Relaxed crystal structures

RhO(OH) (Pmn21), relaxed in r2SCAN+D4:
{"group": "Pmn2_1", "cell": {"a": 3.087, "b": 4.297, "c": 4.925}, "sites": [["Rh", "2a", 0, 0.257, 0], ["O", "2a", 0, 0.4821, 0.362], ["O", "2a", 0, 0.0151, 0.6403], ["H", "2a", 0, 0.2174, 0.5135]]}

IrO(OH) (Pmn21), relaxed in r2SCAN+D4:
{"group": "Pmn2_1", "cell": {"a": 3.186, "b": 4.231, "c": 4.977}, "sites": [["Ir", "2a", 0, 0.2543, 0], ["O", "2a", 0, 0.484, 0.3638], ["O", "2a", 0, 0.0151, 0.6368], ["H", "2a", 0, 0.2268, 0.5097]]}

RhO(OH) (Pmn21), relaxed in r2SCAN+D4:
{"group": "Pmn2_1", "cell": {"a": 3.088, "b": 9.846, "c": 4.289}, "sites": [["Rh", "2a", 0, 0.8728, 0], ["Rh", "2a", 0, 0.3766, -0.0072], ["O", "2a", 0, 0.0557, 0.2295], ["O", "2a", 0, 0.195, 0.7632], ["O", "2a", 0, 0.5559, 0.2285], ["O", "2a", 0, 0.6933, 0.7644], ["H", "2a", 0, 0.1188, 0.0232], ["H", "2a", 0, 0.6294, 0.9737]]}

RhO(OH) (P212121), relaxed in r2SCAN+D4:
{"group": "P2_12_12_1", "cell": {"a": 4.922, "b": 4.276, "c": 6.181}, "sites": [["Rh", "4a", 0.248, 0.9981, 0.875], ["O", "4a", 0.6124, 0.2314, 0.8749], ["O", "4a", 0.8876, 0.7677, 0.875], ["H", "4a", 0.7414, 0.0174, 0.8752]]}

RhO(OH) (Fdd2), relaxed in r2SCAN+D4:
{"group": "Fdd2", "cell": {"a": 9.843, "b": 8.57, "c": 6.184}, "sites": [["Rh", "8a", 0, 0, 0], ["Rh", "8a", 0, 0, 0.4946], ["O", "16b", 0.1806, 0.116, -0.0022], ["O", "16b", 0.3189, 0.8831, -0.0032], ["H", "16b", 0.2442, 0.0121, -0.0026]]}
